Relaxed structures: I4/m Nb4N5(100) on Fm-3m Cu(100)

3 cells of Nb4N5(100) on 14 of Cu(100), with [011] along [01-2]; the film is strained by +3.1% and −1.8% in the plane and −0.2% along its normal. The learned potential PET-MAD placed the film on the substrate, for up to three pairs of terminations. DFT then relaxed up to 6 Å on each side of the interface, with the rest of the substrate held and the rest of the film rigid, and the same atoms of each slab alone.

The strained slab of I4/m Nb4N5(100) alone (60 N and 48 Nb atoms), relaxed in r2SCAN+rVV10:
108
Lattice="2.5239 7.5718 0 -10.0957 5.0479 0 0 0 26.88" pbc="T T F"
N -5.078 4.88 6.896
N -0.872 5.721 6.896
N -6.761 11.61 6.896
Nb -7.186 4.418 7.129
Nb -2.979 5.26 7.129
Nb 1.227 6.101 7.129
N -2.557 3.373 7.565
N -8.446 9.262 7.565
N -4.24 10.104 7.565
Nb -4.647 2.879 7.779
Nb -0.441 3.72 7.779
Nb -6.33 9.61 7.779
N 0.059 1.789 8.222
N -5.83 7.678 8.222
N -1.623 8.519 8.222
Nb -9.571 5.117 8.908
N -7.381 5.143 8.934
Nb -5.365 5.958 8.908
N -3.175 5.984 8.934
Nb -1.158 6.799 8.908
N 1.032 6.825 8.934
N -4.814 3.68 9.667
N -0.607 4.521 9.667
N -6.497 10.41 9.667
Nb -2.67 3.936 9.758
Nb 1.536 4.777 9.758
Nb -4.353 10.666 9.758
Nb -0.106 2.449 10.262
Nb -5.995 8.338 10.262
Nb -1.788 9.179 10.262
N -2.189 1.962 10.442
N -8.078 7.851 10.442
N -3.871 8.692 10.442
Nb -7.561 5.779 10.991
Nb -3.355 6.621 10.991
Nb 0.852 7.462 10.991
N -9.7 5.486 11.061
N -5.493 6.327 11.061
N -1.286 7.168 11.061
N -7.064 3.846 11.746
N -2.857 4.688 11.746
N 1.349 5.529 11.746
Nb -2.379 2.784 12.444
N -0.234 3.036 12.369
Nb -8.268 8.673 12.444
N -6.123 8.925 12.369
Nb -4.062 9.515 12.444
N -1.916 9.767 12.369
N -7.749 6.589 13.051
N -3.542 7.43 13.051
N 0.664 8.271 13.051
Nb 0.258 1.041 13.209
Nb -5.631 6.93 13.209
Nb -1.424 7.771 13.209
Nb -7.239 4.556 13.675
Nb -3.032 5.398 13.675
Nb 1.174 6.239 13.675
N -5.12 4.896 13.835
N -0.914 5.738 13.835
N -6.803 11.627 13.835
Nb -4.603 2.813 14.44
Nb -0.396 3.654 14.44
Nb -6.285 9.543 14.44
N -2.54 3.401 14.517
N -8.429 9.29 14.517
N -4.223 10.131 14.517
N 0.076 1.754 15.139
N -5.813 7.644 15.139
N -1.607 8.485 15.139
Nb -9.542 4.899 15.875
N -7.402 5.183 15.866
Nb -5.336 5.741 15.875
N -3.196 6.024 15.866
Nb -1.129 6.582 15.875
N 1.011 6.865 15.866
N -4.809 3.653 16.453
Nb -2.689 4.009 16.541
N -0.602 4.495 16.453
Nb 1.517 4.85 16.541
N -6.492 10.384 16.453
Nb -4.372 10.74 16.541
Nb -0.105 2.498 17.114
Nb -5.994 8.387 17.114
Nb -1.787 9.228 17.114
N -2.184 1.968 17.229
N -8.073 7.857 17.229
N -3.866 8.698 17.229
N -9.698 5.476 17.94
N -5.491 6.317 17.94
N -1.285 7.158 17.94
Nb -7.525 5.578 18.03
Nb -3.318 6.419 18.03
Nb 0.888 7.26 18.03
N -7.052 3.828 18.616
N -2.846 4.669 18.616
N 1.361 5.51 18.616
Nb -2.348 2.735 19.077
Nb -8.237 8.624 19.077
Nb -4.031 9.466 19.077
N -4.437 2.237 19.278
N -0.23 3.078 19.278
N -6.119 8.967 19.278
Nb 0.191 1.207 19.734
Nb -5.699 7.096 19.734
Nb -1.492 7.938 19.734
N -7.793 6.619 19.943
N -3.586 7.46 19.943
N 0.62 8.302 19.943
